Relaxed point defects in HgIn2O4 (Fd-3m)

Each is one defect in a periodic cell, named by the atoms that it adds and removes. Nearby atoms may have rearranged, and its site needn't be the most stable one. Unless it was free, the lattice is the bulk crystal's, which may come from another functional.

O in place of one Hg atom (Hg11In24O49, charge -1, atomic moments summing to 0.9 μB), loosely relaxed in r2SCAN+rVV10:
84
Lattice="-9.2482 -4.6241 4.6241 -4.6241 4.6241 9.2482 -4.6241 9.2482 -4.6241" pbc="T T T"
In -4.65 6.829 -2.314
O -6.782 7.081 -2.173
O -11.362 4.453 -0.182
O -4.752 7.111 -0.178
O -6.749 9.114 -0.186
In -2.272 2.302 0.02
In -9.268 4.633 0.001
In -6.923 6.937 0.005
O -4.467 2.179 0.146
O -7.067 4.772 0.14
O -9.067 6.811 0.119
Hg -8.104 1.165 1.172
Hg -8.083 10.431 1.157
O -13.335 5.115 1.36
O -4.563 0.136 2.18
O -2.475 2.134 2.197
O -11.737 2.17 2.193
O -9.083 4.765 2.174
O -7.077 6.812 2.162
In -11.547 -0.007 2.314
In -2.436 -0.036 2.315
In -4.64 2.322 2.31
In -6.932 4.641 2.319
In -9.288 6.938 2.289
In -11.557 9.232 2.314
O -9.388 -0.121 2.446
O -14.022 4.493 2.414
O -9.347 9.134 2.437
O -6.795 2.473 2.455
O -4.761 4.502 2.458
O -11.371 7.143 2.485
Hg -10.4 3.47 3.438
Hg -5.866 -1.209 3.538
Hg -5.8 8.075 3.512
O -9.429 -2.117 4.468
O -11.45 -0.12 4.484
O -4.764 2.458 4.474
O -6.787 4.49 4.488
O -9.358 7.078 4.483
O -11.388 9.131 4.505
In -9.252 -0.023 4.643
In -6.942 2.329 4.634
In -4.614 4.627 4.636
In -11.558 6.932 4.569
In -9.222 9.234 4.6
In -13.861 4.632 4.689
O -7.08 0.183 4.766
O -9.117 2.173 4.771
O -11.713 4.746 4.769
O -13.739 6.778 4.773
O -7.061 9.427 4.772
O -9.116 11.403 4.789
Hg -12.727 10.383 5.743
Hg -12.695 1.162 5.781
Hg -8.087 5.808 5.783
O -9.119 0.169 6.818
O -7.069 2.176 6.807
O -13.73 4.754 6.833
O -4.482 4.753 6.79
O -11.693 6.787 6.758
O -9.103 9.328 6.793
In -9.238 2.321 6.942
In -11.554 4.626 6.935
In -13.86 6.941 6.945
In -16.177 9.248 6.968
O -11.423 2.459 7.084
O -9.389 4.486 7.077
O -16.021 7.056 7.058
O -6.804 7.078 7.075
O -13.976 9.106 7.058
Hg -10.393 -1.176 8.072
Hg -5.754 3.489 8.125
Hg -10.438 8.048 8.103
O -9.396 2.467 9.111
O -11.426 4.49 9.099
O -13.98 7.066 9.102
In -9.273 4.637 9.246
In -11.565 2.311 9.25
In -16.184 6.989 9.261
O -11.692 0.135 9.396
O -13.732 2.173 9.415
O -7.111 4.744 9.414
O -11.697 2.172 11.399
In -13.863 2.302 11.62

O in place of one In atom (Hg12In23O49, charge +1, atomic moments summing to 1.8 μB), loosely relaxed in r2SCAN+rVV10:
84
Lattice="-9.2482 -4.6241 4.6241 -4.6241 4.6241 9.2482 -4.6241 9.2482 -4.6241" pbc="T T T"
In -4.635 7.046 -2.371
O -6.783 7.144 -2.183
O -4.768 7.058 -0.215
O -11.434 4.464 -0.133
O -6.786 9.145 -0.142
In -2.313 2.323 -0.019
In -9.285 4.63 0.031
In -6.935 6.976 -0.006
O -4.48 2.17 0.121
O -7.099 4.803 0.132
O -9.104 6.795 0.137
Hg -8.112 1.132 1.143
Hg -12.662 5.835 1.145
Hg -8.147 10.393 1.219
O -2.465 2.224 2.146
O -7.05 6.802 2.147
O -4.484 0.15 2.153
O -11.774 2.106 2.178
O -9.122 4.79 2.18
In -2.312 0.073 2.32
In -4.634 2.32 2.307
In -6.948 4.643 2.318
In -9.209 6.999 2.341
O -9.449 9.085 2.336
O -9.362 -0.172 2.446
O -6.807 2.472 2.405
O -4.777 4.487 2.439
O -14.013 4.566 2.454
O -11.437 7.14 2.534
Hg -10.402 3.415 3.4
Hg -5.775 -1.158 3.465
Hg -5.829 8.089 3.507
O -11.464 -0.133 4.397
O -9.395 -2.167 4.484
O -4.779 2.447 4.468
O -6.798 4.475 4.478
O -9.388 6.855 4.469
In -9.27 -0.005 4.61
In -6.956 2.315 4.577
In -13.876 4.63 4.621
In -4.626 4.609 4.614
In -11.493 6.821 4.643
O -7.1 0.154 4.697
O -9.125 2.153 4.755
O -11.706 4.681 4.761
O -13.651 6.826 4.767
O -6.944 9.416 4.792
O -9.087 11.639 4.771
O -11.119 9.129 4.967
O -9.748 9.235 5.173
Hg -12.748 1.153 5.752
Hg -8.074 5.753 5.82
Hg -12.927 10.613 6.026
O -9.45 9.344 6.574
In -6.877 0.009 6.846
O -9.042 0.115 6.81
O -7.085 2.158 6.773
O -13.739 4.734 6.779
O -4.496 4.751 6.788
O -11.691 6.718 6.79
In -9.251 2.279 6.921
In -11.581 4.543 6.933
In -13.866 6.904 6.933
In -16.206 9.219 6.94
In -6.905 9.217 6.852
O -16.022 7.066 7.047
O -11.415 2.388 7.077
O -9.398 4.443 7.08
O -6.794 7.071 7.063
O -14.015 9.076 7.092
Hg -10.388 -1.175 8.11
Hg -5.829 3.444 8.063
Hg -10.643 7.902 8.292
O -9.384 2.43 9.091
O -11.416 4.452 9.102
O -14.007 7.087 9.1
In -11.571 2.283 9.244
In -9.251 4.614 9.238
In -16.205 6.882 9.208
O -11.7 0.117 9.389
O -13.733 2.151 9.387
O -7.087 4.78 9.382
O -11.679 2.14 11.416
In -13.852 2.291 11.562

O in place of one In atom (Hg12In23O49, charge -1), loosely relaxed in r2SCAN+rVV10:
84
Lattice="-9.2482 -4.6241 4.6241 -4.6241 4.6241 9.2482 -4.6241 9.2482 -4.6241" pbc="T T T"
In -4.644 6.925 -2.342
In -2.369 4.599 -2.211
O -6.812 7.078 -2.205
O -4.348 4.948 -1.693
O -6.807 9.106 -0.168
O -11.424 4.472 -0.136
In -6.929 6.903 -0.062
O -4.77 7.201 -0.115
In -9.256 4.576 0.014
O -4.49 2.182 0.136
In -2.308 2.295 0.051
O -7.099 4.719 0.121
O -9.094 6.722 0.057
Hg -8.104 1.145 1.176
Hg -12.66 5.801 1.193
Hg -8.075 10.451 1.186
O -9.491 9.04 1.91
O -11.667 2.12 2.11
O -7.073 6.793 2.11
O -4.519 0.155 2.175
O -2.465 2.169 2.212
O -9.127 4.824 2.2
In -9.22 7.024 2.222
In -2.343 -0.009 2.309
In -4.647 2.333 2.289
In -6.946 4.623 2.269
O -6.831 2.462 2.449
O -14.02 4.499 2.424
O -4.774 4.516 2.448
In -11.485 9.322 2.377
O -9.443 -0.14 2.451
O -11.363 7.069 2.516
Hg -5.671 7.954 3.317
Hg -10.432 3.453 3.432
Hg -5.755 -1.105 3.587
O -4.789 2.487 4.45
O -6.805 4.517 4.448
O -9.369 -2.186 4.508
O -9.039 7.312 4.482
O -11.456 9.09 4.483
O -11.334 -0.178 4.599
In -6.946 2.333 4.624
In -4.617 4.627 4.617
In -13.892 4.697 4.574
In -11.558 7.032 4.641
In -9.225 -0.003 4.651
O -11.667 4.858 4.746
O -8.775 8.752 4.713
O -7.124 0.185 4.755
O -9.132 2.199 4.769
O -13.743 6.834 4.781
O -7.319 9.036 4.804
O -9.092 11.45 4.815
Hg -12.792 1.137 5.629
Hg -12.691 10.365 5.715
Hg -7.979 5.67 5.91
O -9.057 0.16 6.825
O -7.103 2.25 6.789
O -13.757 4.797 6.778
O -4.498 4.779 6.789
O -11.731 6.77 6.813
In -9.273 2.312 6.942
In -11.593 4.589 6.907
In -13.911 6.953 6.937
O -11.456 2.438 7.068
O -9.43 4.499 7.067
O -16.068 7.1 7.07
O -6.793 7.072 7.131
O -14.027 9.099 7.083
Hg -10.39 8.093 7.768
Hg -10.404 -1.119 8.057
Hg -5.723 3.396 8.167
O -9.408 2.486 9.109
O -11.456 4.495 9.08
O -14.114 6.998 9.107
In -16.292 6.907 9.211
In -11.561 2.326 9.259
In -9.276 4.656 9.257
O -11.699 0.159 9.402
O -13.745 2.19 9.41
O -7.099 4.76 9.385
O -11.703 2.214 11.432
In -11.566 0.048 11.579
In -13.867 2.318 11.592

O in place of one In atom (Hg12In23O49, charge -3), loosely relaxed in r2SCAN+rVV10:
84
Lattice="-9.2482 -4.6241 4.6241 -4.6241 4.6241 9.2482 -4.6241 9.2482 -4.6241" pbc="T T T"
In -4.589 6.918 -2.289
O -6.78 7.103 -2.153
O -4.252 4.917 -1.707
O -11.406 4.472 -0.179
O -4.824 7.148 -0.088
O -6.87 9.116 -0.148
In -2.26 2.309 0.031
In -9.234 4.596 -0.049
In -6.956 6.925 0.003
O -4.432 2.205 0.103
O -7.071 4.76 0.071
O -9.129 6.777 0.125
Hg -8.121 1.175 1.102
Hg -12.651 5.688 1.202
Hg -8.25 10.361 1.204
O -4.48 0.15 2.119
O -9.075 4.705 2.055
O -11.631 2.246 2.22
O -2.414 2.189 2.199
In -4.602 2.338 2.249
In -6.919 4.602 2.248
O -7.074 6.777 2.16
In -2.309 0.018 2.307
In -9.252 6.912 2.34
In -11.477 0.072 2.383
O -6.772 2.427 2.414
O -4.737 4.502 2.396
O -9.382 9.009 2.424
In -11.446 9.302 2.357
O -9.285 -0.175 2.491
O -14.031 4.509 2.498
O -11.443 7.099 2.495
Hg -5.748 -1.134 3.454
Hg -10.34 3.622 3.521
Hg -5.954 8.106 3.537
O -9.511 6.197 4.318
O -4.73 2.475 4.425
O -6.773 4.524 4.424
O -12.019 9.236 4.415
O -9.313 -2.215 4.483
O -11.245 -0.18 4.567
In -9.122 -0.029 4.643
In -6.913 2.38 4.593
In -4.63 4.654 4.572
O -9.066 2.166 4.724
In -13.961 4.641 4.667
In -11.518 6.858 4.662
O -6.983 0.185 4.776
O -11.825 4.685 4.799
O -13.724 6.783 4.793
O -6.912 9.406 4.927
O -9.059 11.63 4.887
O -10.734 8.794 5.094
Hg -12.735 1.123 5.574
Hg -8.07 6.274 5.743
Hg -12.897 10.638 5.971
O -9.032 0.184 6.78
O -7.041 2.227 6.755
O -13.78 4.726 6.838
O -4.488 4.757 6.756
In -9.222 2.358 6.883
In -11.598 4.535 6.933
O -11.757 6.698 6.886
In -13.915 6.883 6.947
In -16.213 9.194 6.912
O -11.413 2.376 7.04
O -9.414 4.506 7.027
O -14.042 9.06 7.044
O -16.077 7.037 7.062
O -6.724 7.067 7.107
Hg -10.387 8.13 7.644
Hg -10.287 -1.112 8.068
Hg -5.729 3.363 8.144
O -9.4 2.507 9.055
O -11.429 4.46 9.11
O -14.049 7.06 9.087
In -11.548 2.291 9.213
In -9.244 4.693 9.166
In -16.245 6.869 9.255
O -11.689 0.121 9.363
O -13.704 2.187 9.382
O -7.062 4.772 9.387
O -11.636 2.137 11.398
In -13.805 2.293 11.558

O in place of one In atom (Hg12In23O49, charge -5), loosely relaxed in r2SCAN+rVV10:
84
Lattice="-9.2482 -4.6241 4.6241 -4.6241 4.6241 9.2482 -4.6241 9.2482 -4.6241" pbc="T T T"
In -4.788 6.784 -2.359
In -6.928 9.317 -2.248
O -6.97 7.228 -2.014
O -4.178 4.889 -1.394
O -11.263 4.546 -0.18
In -2.209 2.258 -0.015
In -9.152 4.629 -0.031
O -4.855 7.11 -0.036
O -6.889 9.164 -0.034
O -4.381 2.153 0.075
O -7.036 4.793 0.138
In -6.982 6.976 0.079
O -9.131 6.796 0.215
Hg -8.004 1.163 1.084
Hg -12.822 5.498 1.128
Hg -8.217 10.377 1.33
O -4.493 0.195 2.133
O -11.731 2.191 2.215
O -2.373 2.233 2.185
In -4.564 2.367 2.201
O -9.044 4.741 2.165
O -9.334 -0.188 2.329
In -11.56 0.001 2.317
In -6.878 4.654 2.28
O -7.095 6.824 2.26
O -11.464 6.928 2.347
In -11.619 9.133 2.259
O -6.741 2.471 2.397
O -4.707 4.518 2.427
In -9.282 6.947 2.399
O -9.542 9.052 2.368
O -14.056 4.454 2.616
Hg -5.626 -1.2 3.431
Hg -10.448 3.554 3.412
Hg -5.886 8.16 3.654
O -12.447 8.793 4.141
O -9.265 -2.221 4.411
O -4.707 2.444 4.407
O -11.187 -0.225 4.494
In -9.11 -0.007 4.461
O -6.727 4.497 4.463
O -9.588 6.789 4.465
In -11.68 6.904 4.547
O -9.023 2.218 4.638
In -6.863 2.332 4.566
In -4.539 4.599 4.595
O -6.991 0.164 4.675
In -13.953 4.551 4.75
O -11.771 4.711 4.795
O -13.87 6.633 4.875
O -7.075 9.482 4.857
O -8.911 12.345 4.947
Hg -12.69 1.048 5.511
O -10.313 9.933 5.649
Hg -8.082 5.944 5.699
Hg -12.465 10.45 5.653
O -9.15 0.209 6.553
O -7.063 2.16 6.741
O -4.407 4.72 6.738
In -9.258 2.315 6.821
O -11.728 6.76 6.796
In -11.538 4.592 6.927
O -13.707 4.734 6.936
In -16.122 9.248 6.92
O -11.422 2.416 7.006
O -9.361 4.47 7.006
In -13.899 6.916 6.977
O -6.722 7.042 7.036
O -13.96 9.082 7.05
O -16.062 7.067 7.119
Hg -10.342 8.212 7.419
Hg -10.135 -1.115 8.076
Hg -5.716 2.84 8.166
O -9.336 2.456 9.017
O -11.336 4.457 9.086
O -14.006 7.069 9.14
In -11.484 2.278 9.189
In -9.133 4.629 9.184
O -11.612 0.12 9.35
O -13.66 2.159 9.333
In -16.214 6.97 9.299
O -6.991 4.729 9.419
O -11.625 2.187 11.364
In -13.81 2.236 11.512

O in place of one In atom (Hg12In23O49, charge +2, atomic moments summing to 0.9 μB), loosely relaxed in r2SCAN+rVV10:
84
Lattice="-9.2482 -4.6241 4.6241 -4.6241 4.6241 9.2482 -4.6241 9.2482 -4.6241" pbc="T T T"
In -4.62 7.068 -2.366
O -6.767 7.136 -2.198
O -4.765 7.054 -0.217
O -11.431 4.472 -0.134
O -6.799 9.135 -0.143
In -2.309 2.328 -0.012
In -9.285 4.63 0.022
In -6.931 6.967 -0.021
O -4.476 2.169 0.121
O -7.101 4.8 0.13
O -9.1 6.792 0.106
Hg -8.102 1.139 1.143
Hg -12.667 5.833 1.137
Hg -8.154 10.389 1.227
O -2.465 2.224 2.148
O -7.059 6.809 2.14
O -4.479 0.152 2.152
O -11.77 2.099 2.17
O -9.133 4.808 2.182
In -2.311 0.074 2.319
In -4.633 2.321 2.313
In -6.953 4.647 2.312
In -9.218 7.002 2.289
O -9.352 -0.168 2.45
O -6.808 2.481 2.41
O -4.783 4.491 2.443
O -9.448 9.075 2.372
O -14.011 4.574 2.457
O -11.434 7.147 2.54
Hg -10.39 3.403 3.4
Hg -5.782 -1.145 3.454
Hg -5.821 8.062 3.483
O -11.455 -0.129 4.401
O -9.394 -2.163 4.49
O -4.784 2.45 4.475
O -6.806 4.489 4.473
O -9.381 6.796 4.471
In -9.262 -0.002 4.616
In -6.956 2.321 4.578
In -13.895 4.625 4.626
In -4.627 4.61 4.617
In -11.54 6.793 4.619
O -7.097 0.159 4.698
O -9.122 2.159 4.76
O -11.714 4.671 4.753
O -13.68 6.821 4.76
O -6.927 9.409 4.783
O -9.075 11.616 4.775
O -11.079 9.137 4.993
O -9.746 9.203 5.202
Hg -12.745 1.145 5.76
Hg -8.026 5.715 5.874
Hg -12.965 10.647 6.053
O -9.438 9.297 6.56
In -6.874 0.021 6.835
O -9.03 0.12 6.817
O -7.077 2.175 6.779
O -13.748 4.735 6.784
O -4.503 4.752 6.791
O -11.694 6.727 6.761
In -9.25 2.282 6.924
In -11.586 4.545 6.926
In -13.877 6.906 6.924
O -16.032 7.068 7.048
O -11.414 2.395 7.074
O -9.403 4.457 7.073
O -6.792 7.079 7.065
O -14.021 9.075 7.083
Hg -10.403 -1.155 8.1
Hg -5.815 3.435 8.085
Hg -10.677 7.862 8.324
O -9.386 2.443 9.087
O -11.418 4.464 9.091
O -14.001 7.089 9.093
In -11.576 2.297 9.24
In -9.252 4.618 9.24
In -16.195 6.898 9.203
O -11.708 0.132 9.384
O -13.748 2.161 9.394
O -7.081 4.777 9.377
O -11.681 2.142 11.409
In -16.122 4.6 11.489
In -11.586 -0.028 11.558
In -13.846 2.293 11.575

O in place of one In atom (Hg12In23O49, charge -2, atomic moments summing to 0.9 μB), loosely relaxed in r2SCAN+rVV10:
84
Lattice="-9.2482 -4.6241 4.6241 -4.6241 4.6241 9.2482 -4.6241 9.2482 -4.6241" pbc="T T T"
In -4.588 6.915 -2.29
O -6.777 7.091 -2.155
O -4.261 4.907 -1.741
O -11.381 4.474 -0.181
O -4.824 7.139 -0.085
O -6.869 9.114 -0.14
In -2.267 2.297 0.033
In -9.216 4.584 -0.038
In -6.951 6.918 0.003
O -4.444 2.202 0.118
O -7.058 4.753 0.085
O -9.12 6.769 0.116
Hg -8.127 1.166 1.127
Hg -12.691 5.642 1.16
Hg -8.222 10.37 1.231
O -4.482 0.139 2.121
O -9.073 4.71 2.073
O -11.636 2.233 2.219
O -2.429 2.178 2.196
O -7.073 6.781 2.161
In -11.473 9.265 2.246
In -2.314 0.012 2.313
In -4.614 2.325 2.27
In -6.908 4.606 2.259
In -9.246 6.915 2.316
In -11.482 0.064 2.384
O -6.783 2.432 2.418
O -4.734 4.49 2.414
O -9.427 9.007 2.401
O -9.302 -0.179 2.496
O -14.038 4.509 2.509
O -11.467 7.097 2.478
Hg -5.751 -1.154 3.444
Hg -10.332 3.579 3.495
Hg -5.955 8.112 3.519
O -9.529 6.327 4.319
O -4.746 2.464 4.446
O -6.792 4.524 4.436
O -9.322 -2.216 4.487
O -11.801 9.261 4.524
O -11.266 -0.187 4.578
In -9.152 -0.032 4.646
In -6.928 2.384 4.594
In -4.644 4.644 4.59
In -11.549 6.787 4.586
O -7.016 0.18 4.72
O -9.077 2.159 4.743
In -13.966 4.633 4.673
O -11.818 4.647 4.787
O -13.713 6.799 4.768
O -6.869 9.418 4.926
O -9.038 11.65 4.886
O -10.604 8.962 5.144
Hg -12.747 1.121 5.596
Hg -8.08 6.271 5.747
Hg -13.011 10.731 6.043
O -9.007 0.163 6.817
O -7.043 2.183 6.767
O -13.76 4.749 6.834
O -4.489 4.754 6.771
O -11.715 6.753 6.783
In -9.224 2.354 6.89
In -11.585 4.546 6.924
In -13.899 6.894 6.928
O -11.41 2.383 7.04
O -9.408 4.503 7.033
O -14.026 9.064 7.039
O -16.06 7.045 7.058
O -6.732 7.051 7.115
Hg -10.365 8.093 7.72
Hg -10.359 -1.117 8.06
Hg -5.736 3.36 8.138
O -9.411 2.495 9.056
O -11.433 4.474 9.092
O -14.016 7.058 9.066
In -11.58 2.3 9.2
In -9.248 4.694 9.168
In -16.223 6.871 9.252
O -11.695 0.126 9.37
O -13.725 2.179 9.383
O -7.068 4.76 9.388
O -11.644 2.139 11.385
In -11.59 -0.047 11.541
In -13.813 2.292 11.559

O in place of one In atom (Hg12In23O49, charge -4, atomic moments summing to 0.9 μB), loosely relaxed in r2SCAN+rVV10:
84
Lattice="-9.2482 -4.6241 4.6241 -4.6241 4.6241 9.2482 -4.6241 9.2482 -4.6241" pbc="T T T"
In -4.729 6.809 -2.33
O -6.955 7.189 -2.094
O -4.161 4.883 -1.429
O -11.301 4.547 -0.18
O -4.853 7.129 -0.068
O -6.871 9.153 -0.094
In -2.228 2.251 -0.023
In -9.178 4.643 -0.037
In -6.983 6.978 0.049
O -4.416 2.15 0.079
O -7.045 4.799 0.114
O -9.125 6.81 0.187
Hg -8.048 1.151 1.086
Hg -12.784 5.545 1.145
Hg -8.183 10.384 1.281
O -4.497 0.181 2.131
O -9.057 4.755 2.147
O -11.718 2.2 2.218
O -2.392 2.219 2.167
In -4.578 2.353 2.219
O -7.089 6.821 2.222
In -11.521 0.002 2.312
In -2.312 0.062 2.331
In -6.889 4.649 2.26
O -9.52 9.063 2.322
O -9.32 -0.198 2.373
O -6.756 2.468 2.378
O -4.718 4.51 2.406
O -11.476 6.987 2.389
In -9.274 6.963 2.384
O -14.06 4.475 2.573
Hg -5.681 -1.198 3.419
Hg -10.43 3.578 3.434
Hg -5.893 8.135 3.598
O -12.257 8.916 4.224
O -9.285 -2.238 4.419
O -4.73 2.448 4.411
O -6.742 4.499 4.439
O -9.545 6.79 4.448
O -11.215 -0.228 4.519
In -9.129 -0.032 4.503
In -6.895 2.336 4.541
In -4.558 4.601 4.583
In -11.616 6.953 4.594
O -7.016 0.172 4.681
O -9.053 2.205 4.665
In -13.941 4.599 4.705
O -11.77 4.742 4.788
O -13.822 6.707 4.841
O -6.977 9.488 4.865
O -8.942 12.194 4.94
Hg -12.696 1.076 5.529
Hg -8.072 5.891 5.707
Hg -12.439 10.415 5.73
O -10.199 9.727 5.873
O -9.132 0.191 6.617
O -7.079 2.203 6.718
O -4.429 4.708 6.738
In -9.273 2.321 6.837
O -11.724 6.765 6.822
In -6.968 -0.073 6.878
In -11.566 4.585 6.922
O -13.731 4.754 6.885
In -16.141 9.242 6.908
O -11.435 2.411 7
O -9.385 4.48 7.01
In -13.896 6.929 6.972
O -6.737 7.049 7.041
O -13.979 9.094 7.045
O -16.06 7.069 7.106
Hg -10.317 8.09 7.674
Hg -10.177 -1.114 8.075
Hg -5.719 2.912 8.107
O -9.348 2.446 9.024
O -11.366 4.456 9.08
O -14 7.09 9.128
In -11.497 2.276 9.189
In -9.165 4.611 9.185
O -11.63 0.114 9.34
O -13.673 2.153 9.333
In -16.199 6.96 9.289
O -7.018 4.726 9.389
O -11.643 2.174 11.362
In -13.826 2.23 11.513

Hg in place of one O atom (Hg13In24O47, charge +2), loosely relaxed in r2SCAN+rVV10:
84
Lattice="-9.2482 -4.6241 4.6241 -4.6241 4.6241 9.2482 -4.6241 9.2482 -4.6241" pbc="T T T"
In -4.604 6.934 -2.266
In -6.956 9.253 -2.263
O -6.772 7.085 -2.145
O -11.399 4.516 -0.119
O -4.711 7.131 -0.122
O -6.752 9.138 -0.106
In -2.354 2.354 -0.011
In -9.209 4.673 0.04
In -6.872 6.965 0.021
O -4.483 2.141 0.158
O -7.05 4.811 0.166
O -9.062 6.851 0.216
Hg -13.531 5.023 0.36
Hg -8.07 1.147 1.133
Hg -8.054 10.461 1.149
Hg -11.83 6.435 1.973
O -4.475 0.12 2.179
O -11.692 2.19 2.177
O -2.447 2.167 2.17
O -9.069 4.845 2.217
O -6.919 6.813 2.197
In -11.562 0.015 2.307
In -4.616 2.289 2.332
In -6.877 4.626 2.319
O -9.394 -0.119 2.444
O -6.783 2.461 2.428
In -8.991 7.008 2.381
O -9.433 9.106 2.444
O -14.003 4.502 2.472
O -4.725 4.452 2.478
Hg -5.772 -1.187 3.475
Hg -10.406 3.499 3.46
Hg -5.678 8.161 3.542
O -9.423 -2.159 4.446
O -11.427 9.102 4.433
O -11.427 -0.121 4.477
O -4.791 2.436 4.509
O -6.782 4.483 4.489
O -9.399 7.124 4.472
In -9.262 0.012 4.61
In -6.97 2.312 4.562
In -4.611 4.603 4.648
In -9.252 9.318 4.62
O -9.128 2.175 4.744
In -13.834 4.673 4.655
O -7.085 0.128 4.772
O -11.657 4.839 4.793
O -13.66 6.85 4.801
In -11.499 6.998 4.849
O -7.096 9.411 4.751
O -9.097 11.51 4.774
Hg -12.737 1.147 5.803
Hg -8.07 5.752 5.801
Hg -12.723 10.455 5.812
O -7.143 2.191 6.728
O -9.097 0.128 6.786
O -13.705 4.815 6.815
O -9.118 9.409 6.775
In -6.944 0.099 6.924
In -9.31 2.311 6.902
O -4.465 4.777 6.859
O -11.676 6.815 6.931
In -16.137 9.261 6.923
In -11.552 4.629 6.985
In -13.851 6.969 6.992
O -11.444 2.463 7.088
O -9.383 4.483 7.088
O -16.018 7.093 7.102
O -6.812 7.098 7.058
O -13.98 9.141 7.123
Hg -5.907 3.379 7.96
Hg -10.407 -1.184 8.094
Hg -10.336 8.148 8.182
O -9.364 2.436 9.08
O -11.395 4.457 9.139
O -13.993 7.133 9.156
In -11.541 2.293 9.255
In -9.225 4.603 9.258
In -16.138 6.939 9.267
O -11.69 0.123 9.401
O -13.713 2.141 9.389
O -7.015 4.775 9.407
O -11.7 2.173 11.425
In -13.881 2.356 11.518

Hg in place of one O atom (Hg13In24O47, charge +4), loosely relaxed in r2SCAN+rVV10:
84
Lattice="-9.2482 -4.6241 4.6241 -4.6241 4.6241 9.2482 -4.6241 9.2482 -4.6241" pbc="T T T"
In -2.327 4.604 -2.288
In -4.694 6.822 -2.227
In -6.914 9.281 -2.224
O -6.875 7.085 -2.129
O -11.449 4.456 -0.196
O -4.802 7.064 -0.093
O -6.811 9.099 -0.069
In -6.971 6.957 0.023
O -4.383 2.216 0.148
In -2.225 2.358 0.06
In -9.263 4.561 0.066
O -7.141 4.82 0.148
O -9.32 6.775 0.277
Hg -11.463 7.129 0.257
Hg -13.23 5.059 0.844
Hg -8.05 1.161 1.137
Hg -8.159 10.415 1.134
O -4.368 0.315 2.149
O -11.763 2.149 2.191
O -2.364 2.203 2.204
O -9.125 4.785 2.233
O -7.012 6.812 2.171
In -4.538 2.449 2.301
In -6.908 4.632 2.298
O -9.381 -0.131 2.447
O -6.731 2.474 2.41
O -4.741 4.561 2.45
In -9.064 6.913 2.451
O -9.493 9.012 2.469
Hg -5.749 -1.034 2.551
O -14.05 4.392 2.598
Hg -10.497 3.452 3.478
Hg -5.754 8.108 3.54
O -11.49 9.038 4.442
O -9.145 -2.132 4.5
O -11.356 -0.135 4.506
O -4.749 2.496 4.477
O -6.765 4.544 4.455
O -9.492 7.045 4.502
In -9.24 0.125 4.598
In -6.909 2.376 4.561
In -4.603 4.664 4.614
O -9.06 2.249 4.732
In -13.874 4.594 4.747
In -9.302 9.228 4.668
O -7.05 0.162 4.798
O -11.703 4.815 4.802
O -13.715 6.783 4.827
O -7.148 9.318 4.789
O -9.161 11.405 4.818
In -11.581 6.952 4.877
Hg -12.685 1.192 5.759
Hg -8.007 5.79 5.785
Hg -12.789 10.395 5.827
O -7.061 2.332 6.745
O -9.046 0.199 6.788
O -4.448 4.802 6.793
O -9.138 9.32 6.818
In -9.236 2.4 6.888
O -13.701 4.751 6.878
In -16.174 9.135 6.862
In -6.925 0.268 6.994
O -11.376 2.481 7.037
In -11.547 4.638 7.006
O -9.376 4.556 7.044
O -11.732 6.802 6.967
In -13.903 6.895 7.024
O -16.078 6.994 7.115
O -6.754 7.064 7.146
O -14.028 9.072 7.131
Hg -10.286 -1.138 8.104
Hg -5.731 3.492 8.067
Hg -10.397 8.102 8.239
O -9.323 2.508 9.093
In -9.112 4.706 9.147
In -11.514 2.27 9.159
O -11.311 4.453 9.184
O -14.074 7.051 9.186
In -16.217 6.846 9.274
O -11.663 0.141 9.366
O -13.657 2.195 9.383
O -6.941 4.814 9.453
O -11.705 2.099 11.471
In -13.883 2.344 11.507

Hg in place of one O atom (Hg13In24O47, charge +3, atomic moments summing to 0.8 μB), loosely relaxed in r2SCAN+rVV10:
84
Lattice="-9.2482 -4.6241 4.6241 -4.6241 4.6241 9.2482 -4.6241 9.2482 -4.6241" pbc="T T T"
In -4.651 6.863 -2.231
In -6.964 9.247 -2.245
O -6.83 7.065 -2.124
O -11.42 4.575 -0.13
O -4.752 7.1 -0.094
O -6.793 9.125 -0.086
In -2.3 2.349 -0.008
In -9.202 4.622 0.032
In -6.908 6.964 0.036
O -4.436 2.165 0.131
O -7.069 4.813 0.164
O -9.161 6.841 0.21
Hg -13.557 5.012 0.567
Hg -11.581 6.835 0.991
Hg -8.051 1.151 1.111
Hg -8.079 10.462 1.165
O -4.445 0.187 2.123
O -11.726 2.18 2.191
O -2.407 2.168 2.161
O -9.085 4.833 2.206
O -6.955 6.814 2.198
In -11.552 0.007 2.311
In -4.58 2.348 2.295
In -6.882 4.628 2.316
O -9.376 -0.117 2.437
O -6.76 2.459 2.414
In -9.013 6.976 2.418
O -14.053 4.411 2.533
O -4.725 4.485 2.456
O -9.44 9.084 2.465
Hg -5.727 -1.082 3.25
Hg -10.429 3.493 3.457
Hg -5.708 8.152 3.555
O -9.304 -2.159 4.442
O -11.452 9.071 4.442
O -11.39 -0.132 4.482
O -4.76 2.448 4.479
O -6.764 4.502 4.476
O -9.453 7.086 4.48
In -9.247 0.051 4.594
In -6.928 2.335 4.551
In -4.59 4.625 4.62
In -9.267 9.279 4.648
O -9.081 2.195 4.722
In -13.855 4.643 4.676
O -7.045 0.101 4.775
O -11.68 4.834 4.772
O -13.695 6.826 4.789
In -11.553 6.974 4.829
O -7.113 9.398 4.762
O -9.129 11.473 4.803
Hg -12.697 1.164 5.79
Hg -8.034 5.771 5.793
Hg -12.765 10.444 5.816
O -7.102 2.245 6.718
O -9.066 0.156 6.772
O -13.713 4.793 6.824
O -4.451 4.791 6.815
O -9.114 9.358 6.796
In -9.278 2.35 6.879
O -11.714 6.812 6.921
In -16.145 9.252 6.907
In -6.932 0.18 6.974
In -11.554 4.635 6.973
In -13.889 6.938 6.99
O -11.411 2.474 7.062
O -9.379 4.514 7.051
O -16.058 7.094 7.131
O -6.766 7.088 7.072
O -13.993 9.109 7.12
Hg -5.812 3.42 7.96
Hg -10.383 -1.158 8.077
Hg -10.379 8.107 8.185
O -9.333 2.463 9.06
O -11.362 4.467 9.131
In -11.512 2.302 9.226
In -9.188 4.634 9.203
O -14.038 7.107 9.164
In -16.18 6.937 9.288
O -11.666 0.138 9.384
O -13.68 2.162 9.366
O -6.98 4.78 9.41
O -11.673 2.17 11.412
In -13.852 2.358 11.495
